Relaxed structures from a DFT study of O at the coincidence interface of Rh(111) with N-terminated WC-type TaN(0001)

They can include metastable forms and reference structures, such as a clean host or a free molecule. Learned potentials proposed many of the starting structures, and made any amorphous part.

A periodic cell (N52ORh95Ta39), relaxed in r2SCAN with the first 42 atoms held:
187
Lattice="10.7495 0 0 -5.3747 9.3093 0 -5.3747 3.1031 22.7178" pbc="T T T"
Ta 5.364 3.093 19.242
Ta -2.479 3.802 19.221
Ta 3.282 5.258 19.212
Ta -4.564 5.951 19.209
Ta -1.654 6.655 19.212
Ta 1.223 7.398 19.221
Ta -6.622 8.13 19.209
Ta -3.706 8.823 19.209
Ta -0.821 9.541 19.242
Ta -8.687 10.27 19.242
Ta -5.771 10.991 19.212
Ta -2.888 11.704 19.221
Ta 0.41 4.532 19.253
N -2.947 5.473 20.343
N 2.905 6.968 20.343
N -4.964 7.635 20.312
N -4.101 10.463 20.343
N -0.821 3.292 20.441
N 2.099 4.085 20.441
N -5.826 4.811 20.35
N -0.047 6.218 20.441
N -2.087 8.3 20.35
N 0.832 9.041 20.45
N -6.979 9.793 20.35
N -1.27 11.221 20.45
N -9.081 11.952 20.45
Rh 0.444 7.637 22.11
Rh -7.671 12.317 22.11
Rh -2.291 12.259 22.11
Rh 1.814 5.198 22.228
Rh -6.22 5.251 22.236
Rh -3.533 5.37 22.234
Rh -0.868 5.414 22.228
Rh -7.641 7.527 22.234
Rh -2.272 7.739 22.236
Rh -9.038 9.901 22.182
Rh -6.401 9.914 22.236
Rh -3.719 10.006 22.234
Rh -0.965 10.03 22.182
Rh -10.265 12.283 22.182
Rh -5.089 12.293 22.228
Rh -4.964 7.635 22.28
Rh 8.487 1.439 1.686
Rh 0.442 1.453 1.692
Rh 3.115 1.469 1.674
Rh 5.78 1.451 1.693
Rh -0.927 3.767 1.704
Rh 1.757 3.796 1.702
Rh 4.439 3.804 1.683
Rh 7.125 3.755 1.675
Rh -2.302 6.083 1.693
Rh 0.387 6.101 1.701
Rh 3.077 6.136 1.688
Rh 5.765 6.1 1.659
Rh -3.607 8.434 1.657
Rh -0.963 8.426 1.681
Rh 1.726 8.443 1.673
Rh 4.435 8.455 1.658
Rh -4.965 7.682 3.847
Rh -0.949 0.69 3.866
Rh 1.742 0.698 3.882
Rh 4.434 0.699 3.867
Rh 7.116 0.692 3.864
Rh -2.293 3.017 3.879
Rh 0.4 3.019 3.885
Rh 3.098 3.018 3.871
Rh 5.782 3.019 3.866
Rh -3.636 5.348 3.874
Rh -0.951 5.347 3.881
Rh 4.446 5.35 3.862
Rh 1.75 5.354 3.878
Rh -2.287 7.681 3.875
Rh 0.4 7.682 3.867
Rh 3.096 7.682 3.865
Rh 3.083 4.572 6.042
Rh 4.428 2.25 6.08
Rh -0.949 2.266 6.069
Rh 1.747 2.259 6.064
Rh 7.113 2.262 6.091
Rh -2.298 4.58 6.078
Rh 0.398 4.59 6.069
Rh 5.76 4.581 6.081
Rh -3.649 6.911 6.052
Rh -0.954 6.913 6.053
Rh 1.732 6.925 6.055
Rh 4.417 6.92 6.052
Rh -4.981 9.246 6.06
Rh -2.289 9.236 6.064
Rh 0.391 9.246 6.076
Rh 3.077 9.251 6.076
Rh 3.06 6.1 8.151
Rh 0.391 6.182 8.239
Rh 5.783 6.155 8.239
Rh -3.644 8.493 8.235
Rh 4.429 8.482 8.242
Rh 0.351 1.522 8.263
Rh 3.055 1.497 8.28
Rh 5.764 1.498 8.262
Rh 8.441 1.516 8.277
Rh 1.71 3.795 8.277
Rh 4.418 3.77 8.275
Rh 7.104 3.841 8.285
Rh -0.973 3.874 8.284
Rh -2.283 6.188 8.251
Rh -0.938 8.508 8.269
Rh 1.743 8.49 8.259
O 2.653 5.804 10.042
Rh -3.587 5.452 10.449
Rh -0.842 5.553 10.419
Rh -4.973 7.72 10.381
Rh -2.292 7.798 10.409
Rh -6.382 10.02 10.443
Rh -3.728 10.07 10.41
Rh 5.827 3.041 10.488
Rh -2.285 3.144 10.55
Rh 0.309 3.173 10.456
Rh 4.5 5.277 10.472
Rh 3.09 7.663 10.485
Rh 0.434 7.809 10.507
Rh 1.748 10.032 10.463
Rh -1.001 10.125 10.505
Rh 2.911 3.059 10.558
N 4.148 1.869 12.235
N 7.048 2.603 12.192
N -0.818 3.253 12.211
N 2.119 3.967 12.239
N -0.027 6.157 12.211
N 0.831 9.012 12.2
N 4.966 4.792 12.308
N -2.927 5.461 12.311
N 2.92 6.953 12.337
N -2.098 8.277 12.315
N -6.991 9.759 12.305
N -4.095 10.422 12.325
N -4.953 7.617 12.35
Ta 2.508 2.353 13.442
Ta 5.387 3.068 13.428
Ta -2.47 3.772 13.431
Ta 0.432 4.488 13.375
Ta 3.284 5.208 13.418
Ta -1.634 6.619 13.432
Ta 1.224 7.353 13.418
Ta -0.806 9.504 13.418
Ta 2.067 10.24 13.416
Ta -5.764 10.956 13.441
Ta -4.547 5.921 13.46
Ta -6.617 8.098 13.457
Ta -3.698 8.79 13.463
N -3.715 2.593 14.905
N -0.814 3.312 14.908
N 2.072 4.034 14.916
N 4.964 4.739 14.927
N -2.885 5.442 14.932
N 0.003 6.168 14.91
N 2.881 6.899 14.933
N -4.959 7.611 14.945
N -2.051 8.325 14.932
N 0.823 9.045 14.904
N -7.033 9.771 14.929
N -4.117 10.482 14.94
N -1.221 11.196 14.917
Ta 2.489 2.37 16.332
Ta 5.379 3.08 16.332
Ta -2.475 3.792 16.328
Ta 0.417 4.513 16.323
Ta 3.304 5.232 16.324
Ta -4.547 5.94 16.331
Ta -1.648 6.654 16.326
Ta 1.237 7.379 16.324
Ta -6.619 8.099 16.331
Ta -3.711 8.811 16.332
Ta -0.821 9.528 16.331
Ta 2.067 10.244 16.328
Ta -5.78 10.963 16.328
N -0.815 3.328 17.74
N 2.063 4.054 17.74
N 4.954 4.753 17.729
N -2.895 5.455 17.723
N -0.004 6.182 17.739
N 2.877 6.919 17.721
N -4.961 7.623 17.717
N -2.055 8.336 17.73
N -7.032 9.783 17.729
N -4.115 10.496 17.724
N -3.719 2.604 17.752
N 0.821 9.059 17.751
N -1.233 11.209 17.753

A periodic cell (N52ORh95Ta39), relaxed in r2SCAN with the first 42 atoms held:
187
Lattice="10.7495 0 0 -5.3747 9.3093 0 -5.3747 3.1031 22.7178" pbc="T T T"
Ta 5.364 3.093 19.242
Ta -2.479 3.802 19.221
Ta 3.282 5.258 19.212
Ta -4.564 5.951 19.209
Ta -1.654 6.655 19.212
Ta 1.223 7.398 19.221
Ta -6.622 8.13 19.209
Ta -3.706 8.823 19.209
Ta -0.821 9.541 19.242
Ta -8.687 10.27 19.242
Ta -5.771 10.991 19.212
Ta -2.888 11.704 19.221
Ta 0.41 4.532 19.253
N -2.947 5.473 20.343
N 2.905 6.968 20.343
N -4.964 7.635 20.312
N -4.101 10.463 20.343
N -0.821 3.292 20.441
N 2.099 4.085 20.441
N -5.826 4.811 20.35
N -0.047 6.218 20.441
N -2.087 8.3 20.35
N 0.832 9.041 20.45
N -6.979 9.793 20.35
N -1.27 11.221 20.45
N -9.081 11.952 20.45
Rh 0.444 7.637 22.11
Rh -7.671 12.317 22.11
Rh -2.291 12.259 22.11
Rh 1.814 5.198 22.228
Rh -6.22 5.251 22.236
Rh -3.533 5.37 22.234
Rh -0.868 5.414 22.228
Rh -7.641 7.527 22.234
Rh -2.272 7.739 22.236
Rh -9.038 9.901 22.182
Rh -6.401 9.914 22.236
Rh -3.719 10.006 22.234
Rh -0.965 10.03 22.182
Rh -10.265 12.283 22.182
Rh -5.089 12.293 22.228
Rh -4.964 7.635 22.28
Rh 0.445 1.428 1.688
Rh 3.118 1.45 1.673
Rh 5.786 1.435 1.691
Rh 8.494 1.42 1.685
Rh -0.919 3.747 1.703
Rh 7.132 3.736 1.673
Rh 1.761 3.78 1.705
Rh 4.444 3.785 1.683
Rh -2.293 6.059 1.688
Rh 0.395 6.084 1.701
Rh 3.086 6.12 1.689
Rh 5.772 6.079 1.655
Rh -3.603 8.411 1.652
Rh -0.954 8.405 1.68
Rh 1.734 8.427 1.671
Rh 4.443 8.436 1.655
Rh -0.942 0.662 3.871
Rh 1.762 0.661 3.874
Rh 4.448 0.671 3.861
Rh 7.126 0.666 3.862
Rh -2.283 2.991 3.875
Rh 0.415 2.979 3.872
Rh 3.111 2.99 3.875
Rh 5.793 2.989 3.867
Rh -3.621 5.319 3.867
Rh -0.935 5.316 3.882
Rh 1.766 5.318 3.877
Rh 4.457 5.318 3.861
Rh -4.959 7.647 3.857
Rh -2.275 7.651 3.854
Rh 0.413 7.655 3.864
Rh 3.108 7.652 3.864
Rh -3.619 6.877 6.039
Rh -0.926 6.874 6.048
Rh 1.773 6.887 6.032
Rh 4.449 6.889 6.048
Rh -4.954 9.22 6.043
Rh -2.268 9.206 6.049
Rh -0.926 2.239 6.063
Rh 1.767 2.231 6.067
Rh 4.452 2.215 6.087
Rh 7.128 2.226 6.091
Rh -2.277 4.547 6.081
Rh 3.106 4.548 6.068
Rh 5.785 4.542 6.069
Rh 0.422 4.554 6.069
Rh 0.419 9.202 6.083
Rh 3.105 9.223 6.063
Rh 0.371 1.455 8.241
Rh 3.167 6.079 8.238
Rh 5.812 6.099 8.232
Rh -2.257 6.154 8.244
Rh 0.474 6.159 8.152
Rh -3.629 8.445 8.219
Rh 4.449 8.442 8.231
Rh 3.1 1.428 8.278
Rh 5.796 1.428 8.282
Rh 8.445 1.472 8.283
Rh 1.765 3.727 8.267
Rh 4.462 3.733 8.274
Rh -0.947 3.815 8.264
Rh 7.143 3.793 8.293
Rh -0.926 8.46 8.253
Rh 1.796 8.456 8.262
O 0.745 6.724 10.015
Rh 0.315 3.019 10.398
Rh 4.553 5.238 10.407
Rh -3.54 5.415 10.424
Rh 3.159 7.588 10.441
Rh -4.981 7.658 10.38
Rh -2.308 7.771 10.387
Rh -6.406 9.982 10.423
Rh -3.726 9.997 10.421
Rh 3.058 2.903 10.541
Rh 5.876 2.949 10.503
Rh 1.91 5.187 10.503
Rh -0.801 5.633 10.529
Rh 1.681 9.833 10.517
Rh -0.946 9.966 10.48
Rh -2.239 3.157 10.56
N 4.125 1.899 12.196
N 7.022 2.629 12.21
N -0.842 3.276 12.219
N 2.112 4.072 12.232
N 0.842 9.072 12.21
N 4.918 4.813 12.307
N -2.954 5.458 12.318
N -0.062 6.175 12.331
N 2.86 6.96 12.294
N -4.966 7.628 12.346
N -2.102 8.291 12.296
N -7.007 9.779 12.296
N -4.107 10.451 12.311
Ta 2.495 2.382 13.43
Ta 5.361 3.093 13.417
Ta -2.49 3.787 13.44
Ta 0.405 4.502 13.426
Ta -1.666 6.642 13.443
Ta 1.201 7.395 13.421
Ta -6.633 8.116 13.441
Ta -0.825 9.532 13.401
Ta 2.05 10.258 13.415
Ta -5.774 10.975 13.434
Ta 3.276 5.259 13.456
Ta -4.575 5.941 13.452
Ta -3.709 8.821 13.453
N -3.732 2.611 14.911
N -0.826 3.323 14.919
N 2.058 4.052 14.92
N 4.95 4.758 14.932
N -2.903 5.459 14.938
N -0.017 6.183 14.94
N 2.874 6.922 14.93
N -4.97 7.628 14.94
N -2.064 8.344 14.928
N 0.811 9.066 14.907
N -7.038 9.779 14.924
N -4.121 10.5 14.931
N -1.24 11.21 14.904
Ta 2.481 2.381 16.328
Ta 5.368 3.092 16.33
Ta -2.486 3.802 16.331
Ta 0.407 4.525 16.336
Ta 3.295 5.246 16.331
Ta -4.557 5.952 16.33
Ta -1.659 6.667 16.333
Ta 1.227 7.393 16.326
Ta -6.625 8.112 16.326
Ta -3.719 8.824 16.328
Ta -0.831 9.541 16.326
Ta 2.058 10.256 16.329
Ta -5.788 10.972 16.327
N -0.822 3.332 17.743
N 2.059 4.059 17.744
N 4.949 4.76 17.73
N -2.903 5.462 17.724
N -0.009 6.191 17.744
N 2.871 6.929 17.723
N -4.967 7.632 17.716
N -2.062 8.346 17.73
N -7.036 9.79 17.728
N -4.12 10.504 17.722
N -3.726 2.611 17.753
N 0.815 9.067 17.751
N -1.239 11.215 17.751

A periodic cell (N52ORh95Ta39), relaxed in r2SCAN with the first 42 atoms held:
187
Lattice="10.7495 0 0 -5.3747 9.3093 0 -5.3747 3.1031 22.7178" pbc="T T T"
Ta 5.364 3.093 19.242
Ta -2.479 3.802 19.221
Ta 3.282 5.258 19.212
Ta -4.564 5.951 19.209
Ta -1.654 6.655 19.212
Ta 1.223 7.398 19.221
Ta -6.622 8.13 19.209
Ta -3.706 8.823 19.209
Ta -0.821 9.541 19.242
Ta -8.687 10.27 19.242
Ta -5.771 10.991 19.212
Ta -2.888 11.704 19.221
Ta 0.41 4.532 19.253
N -2.947 5.473 20.343
N 2.905 6.968 20.343
N -4.964 7.635 20.312
N -4.101 10.463 20.343
N -0.821 3.292 20.441
N 2.099 4.085 20.441
N -5.826 4.811 20.35
N -0.047 6.218 20.441
N -2.087 8.3 20.35
N 0.832 9.041 20.45
N -6.979 9.793 20.35
N -1.27 11.221 20.45
N -9.081 11.952 20.45
Rh 0.444 7.637 22.11
Rh -7.671 12.317 22.11
Rh -2.291 12.259 22.11
Rh 1.814 5.198 22.228
Rh -6.22 5.251 22.236
Rh -3.533 5.37 22.234
Rh -0.868 5.414 22.228
Rh -7.641 7.527 22.234
Rh -2.272 7.739 22.236
Rh -9.038 9.901 22.182
Rh -6.401 9.914 22.236
Rh -3.719 10.006 22.234
Rh -0.965 10.03 22.182
Rh -10.265 12.283 22.182
Rh -5.089 12.293 22.228
Rh -4.964 7.635 22.28
Rh 0.447 1.404 1.69
Rh 3.119 1.425 1.673
Rh 5.785 1.413 1.694
Rh 8.492 1.394 1.682
Rh -0.921 3.723 1.697
Rh 7.129 3.712 1.675
Rh 1.762 3.756 1.705
Rh 4.442 3.763 1.686
Rh -2.295 6.037 1.69
Rh 0.395 6.066 1.704
Rh 3.082 6.096 1.69
Rh 5.771 6.053 1.655
Rh -3.602 8.383 1.658
Rh -0.953 8.383 1.685
Rh 1.731 8.404 1.677
Rh 4.44 8.41 1.655
Rh -0.936 0.615 3.862
Rh 1.756 0.619 3.875
Rh 4.443 0.629 3.864
Rh 7.127 0.624 3.87
Rh -2.277 2.946 3.864
Rh 0.412 2.944 3.874
Rh 3.103 2.946 3.878
Rh 5.791 2.947 3.873
Rh -3.624 5.278 3.872
Rh -0.936 5.272 3.873
Rh 1.762 5.282 3.886
Rh 4.451 5.277 3.865
Rh -4.962 7.603 3.857
Rh -2.275 7.607 3.865
Rh 0.412 7.61 3.881
Rh 3.106 7.608 3.87
Rh 4.439 6.822 6.048
Rh -0.929 2.166 6.056
Rh 1.768 2.155 6.08
Rh 4.441 2.155 6.081
Rh 7.123 2.161 6.092
Rh -2.278 4.475 6.059
Rh 0.413 4.482 6.056
Rh 3.095 4.483 6.067
Rh 5.777 4.479 6.072
Rh -3.618 6.805 6.055
Rh -0.927 6.816 6.065
Rh 1.753 6.825 6.07
Rh -4.952 9.145 6.056
Rh -2.267 9.137 6.056
Rh 0.417 9.147 6.073
Rh 3.102 9.159 6.066
Rh 0.37 1.358 8.246
Rh -0.953 3.719 8.247
Rh 0.471 6.021 8.246
Rh 3.124 5.998 8.245
Rh 5.786 6.031 8.237
Rh -2.26 6.054 8.234
Rh 4.438 8.35 8.232
Rh 3.042 1.371 8.317
Rh 5.827 1.398 8.305
Rh 8.439 1.391 8.271
Rh 1.759 3.647 8.267
Rh 4.445 3.689 8.288
Rh 7.12 3.725 8.276
Rh -3.633 8.344 8.251
Rh -0.89 8.284 8.28
Rh 1.793 8.337 8.288
O -0.932 9.866 9.455
Rh 0.287 2.903 10.416
Rh 1.845 5.089 10.427
Rh 4.502 5.211 10.43
Rh -3.555 5.344 10.421
Rh -0.856 5.322 10.373
Rh 3.14 7.49 10.427
Rh -4.973 7.577 10.392
Rh -2.249 7.636 10.445
Rh -6.411 9.88 10.411
Rh 5.832 2.946 10.545
Rh -2.293 3.033 10.525
Rh -3.764 9.898 10.488
Rh 1.73 9.87 10.5
Rh 3.097 2.786 10.572
Rh 0.542 7.47 10.598
N 4.11 1.977 12.212
N 7.025 2.656 12.211
N -0.825 3.307 12.227
N -0.043 6.271 12.219
N 0.801 9.081 12.178
N 2.094 4.146 12.251
N 4.932 4.856 12.32
N -2.961 5.49 12.315
N 2.917 6.987 12.328
N -2.066 8.385 12.26
N -6.968 9.795 12.312
N -4.127 10.501 12.319
N -4.981 7.654 12.353
Ta 2.486 2.434 13.429
Ta 5.359 3.125 13.419
Ta -2.477 3.819 13.43
Ta 0.395 4.563 13.402
Ta -1.672 6.692 13.423
Ta 1.218 7.439 13.428
Ta -3.696 8.845 13.431
Ta -0.828 9.595 13.383
Ta 2.059 10.283 13.412
Ta 3.278 5.285 13.457
Ta -4.558 5.98 13.465
Ta -6.629 8.156 13.465
Ta -5.779 11.019 13.454
N -3.724 2.631 14.907
N -0.825 3.359 14.919
N 2.054 4.084 14.923
N 4.951 4.779 14.938
N -2.9 5.488 14.933
N -0.017 6.219 14.907
N 2.869 6.951 14.941
N -4.962 7.655 14.944
N -2.068 8.371 14.915
N 0.817 9.093 14.9
N -7.039 9.811 14.933
N -4.122 10.529 14.931
N -1.242 11.244 14.908
Ta 2.48 2.402 16.329
Ta 5.37 3.111 16.331
Ta -2.485 3.824 16.328
Ta 0.407 4.548 16.329
Ta 3.295 5.266 16.334
Ta -4.554 5.971 16.333
Ta -1.659 6.689 16.322
Ta 1.227 7.415 16.327
Ta -6.624 8.133 16.333
Ta -3.718 8.845 16.325
Ta -0.831 9.561 16.318
Ta 2.059 10.276 16.328
Ta -5.787 10.995 16.331
N -0.821 3.348 17.742
N 2.057 4.072 17.743
N 4.95 4.772 17.732
N -2.899 5.476 17.722
N -0.011 6.204 17.741
N 2.872 6.942 17.724
N -4.963 7.645 17.717
N -2.06 8.359 17.725
N 0.814 9.08 17.75
N -7.036 9.803 17.731
N -4.119 10.516 17.723
N -3.724 2.623 17.753
N -1.238 11.227 17.75

A periodic cell (N52ORh95Ta39), relaxed in r2SCAN with the first 42 atoms held:
187
Lattice="10.7495 0 0 -5.3747 9.3093 0 -5.3747 3.1031 22.7178" pbc="T T T"
Ta 5.364 3.093 19.242
Ta -2.479 3.802 19.221
Ta 3.282 5.258 19.212
Ta -4.564 5.951 19.209
Ta -1.654 6.655 19.212
Ta 1.223 7.398 19.221
Ta -6.622 8.13 19.209
Ta -3.706 8.823 19.209
Ta -0.821 9.541 19.242
Ta -8.687 10.27 19.242
Ta -5.771 10.991 19.212
Ta -2.888 11.704 19.221
Ta 0.41 4.532 19.253
N -2.947 5.473 20.343
N 2.905 6.968 20.343
N -4.964 7.635 20.312
N -4.101 10.463 20.343
N -0.821 3.292 20.441
N 2.099 4.085 20.441
N -5.826 4.811 20.35
N -0.047 6.218 20.441
N -2.087 8.3 20.35
N 0.832 9.041 20.45
N -6.979 9.793 20.35
N -1.27 11.221 20.45
N -9.081 11.952 20.45
Rh 0.444 7.637 22.11
Rh -7.671 12.317 22.11
Rh -2.291 12.259 22.11
Rh 1.814 5.198 22.228
Rh -6.22 5.251 22.236
Rh -3.533 5.37 22.234
Rh -0.868 5.414 22.228
Rh -7.641 7.527 22.234
Rh -2.272 7.739 22.236
Rh -9.038 9.901 22.182
Rh -6.401 9.914 22.236
Rh -3.719 10.006 22.234
Rh -0.965 10.03 22.182
Rh -10.265 12.283 22.182
Rh -5.089 12.293 22.228
Rh -4.964 7.635 22.28
Rh 8.472 1.448 1.685
Rh 0.425 1.462 1.69
Rh 3.1 1.477 1.674
Rh 5.766 1.46 1.691
Rh -0.942 3.776 1.703
Rh 1.741 3.806 1.702
Rh 4.424 3.812 1.68
Rh 7.109 3.764 1.669
Rh -2.318 6.09 1.684
Rh 0.366 6.114 1.7
Rh 3.058 6.145 1.685
Rh 5.746 6.107 1.652
Rh -3.626 8.438 1.651
Rh -0.98 8.431 1.677
Rh 1.708 8.45 1.673
Rh 4.416 8.464 1.651
Rh -5.004 7.693 3.846
Rh -0.976 0.706 3.862
Rh 1.717 0.704 3.863
Rh 4.407 0.705 3.851
Rh 7.09 0.712 3.863
Rh -2.322 3.033 3.87
Rh 0.372 3.031 3.883
Rh 3.067 3.028 3.866
Rh 5.753 3.03 3.861
Rh -3.664 5.365 3.856
Rh -0.983 5.368 3.882
Rh 1.719 5.371 3.872
Rh 4.412 5.363 3.853
Rh -2.326 7.698 3.862
Rh 0.378 7.704 3.88
Rh 3.068 7.698 3.861
Rh 0.345 4.616 6.046
Rh 3.034 4.613 6.03
Rh -3.672 6.934 6.035
Rh 4.38 6.942 6.044
Rh -5.014 9.268 6.04
Rh -0.995 2.289 6.066
Rh 1.706 2.283 6.064
Rh 4.391 2.286 6.077
Rh 7.066 2.299 6.096
Rh -2.339 4.614 6.063
Rh 5.73 4.61 6.053
Rh -0.985 6.949 6.051
Rh 1.693 6.955 6.052
Rh -2.317 9.265 6.053
Rh 0.359 9.286 6.083
Rh 3.04 9.284 6.07
Rh 0.301 1.525 8.238
Rh 1.618 3.84 8.221
Rh 4.34 3.896 8.166
Rh -2.333 6.24 8.237
Rh 0.349 6.231 8.219
Rh 3.018 6.198 8.204
Rh 5.73 6.191 8.232
Rh -3.692 8.522 8.227
Rh 4.383 8.491 8.236
Rh 3.011 1.529 8.265
Rh 8.373 1.549 8.274
Rh 5.709 1.57 8.291
Rh -1.062 3.892 8.254
Rh 7.035 3.894 8.289
Rh 1.718 8.538 8.285
Rh -0.969 8.566 8.269
O 4.114 4.378 10.03
Rh 1.626 5.381 10.33
Rh 0.124 3.099 10.431
Rh -3.573 5.529 10.448
Rh -0.935 5.578 10.43
Rh 3.118 7.592 10.424
Rh -5.026 7.701 10.363
Rh -2.314 7.86 10.396
Rh -6.447 10.012 10.412
Rh -3.793 10.063 10.406
Rh 2.72 3.033 10.536
Rh -2.454 3.135 10.488
Rh 0.461 7.783 10.509
Rh 1.658 10.094 10.496
Rh -1.027 10.219 10.497
Rh 5.633 3.456 10.771
N 7.082 2.591 12.197
N 2.173 4.019 12.246
N -0.03 6.15 12.246
N 0.847 9.012 12.195
N 4.171 1.823 12.282
N -0.741 3.259 12.262
N 5.043 4.646 12.327
N -2.893 5.423 12.305
N 2.949 6.867 12.265
N -4.929 7.581 12.325
N -2.086 8.256 12.319
N -6.956 9.743 12.299
N -4.079 10.414 12.331
Ta 2.525 2.344 13.439
Ta -2.425 3.751 13.437
Ta 0.471 4.494 13.419
Ta 3.355 5.203 13.428
Ta -4.53 5.897 13.429
Ta 1.261 7.348 13.412
Ta -6.606 8.067 13.42
Ta -0.796 9.472 13.426
Ta 2.096 10.221 13.418
Ta -5.749 10.944 13.448
Ta 5.416 3.022 13.482
Ta -1.622 6.604 13.452
Ta -3.688 8.776 13.461
N -3.689 2.577 14.92
N -0.793 3.303 14.925
N 2.094 4.028 14.921
N 4.985 4.729 14.945
N -2.871 5.434 14.928
N 0.023 6.164 14.92
N 2.902 6.896 14.916
N -4.947 7.599 14.933
N -2.042 8.314 14.936
N 0.843 9.034 14.905
N -7.02 9.756 14.925
N -4.102 10.473 14.939
N -1.215 11.182 14.936
Ta 2.5 2.363 16.335
Ta -2.461 3.784 16.333
Ta 0.432 4.508 16.333
Ta 3.319 5.227 16.325
Ta -4.534 5.933 16.328
Ta -1.637 6.647 16.331
Ta 1.252 7.373 16.322
Ta -6.606 8.091 16.32
Ta -3.703 8.802 16.33
Ta -0.811 9.518 16.335
Ta 2.081 10.233 16.331
Ta -5.769 10.954 16.331
Ta 5.392 3.071 16.35
N -0.807 3.323 17.743
N 2.074 4.05 17.743
N 4.963 4.751 17.733
N -2.888 5.45 17.724
N 0.005 6.18 17.742
N 2.888 6.915 17.719
N -4.954 7.618 17.714
N -2.05 8.331 17.731
N -7.023 9.774 17.728
N -4.108 10.49 17.725
N -3.709 2.598 17.757
N 0.829 9.053 17.752
N -1.227 11.202 17.758
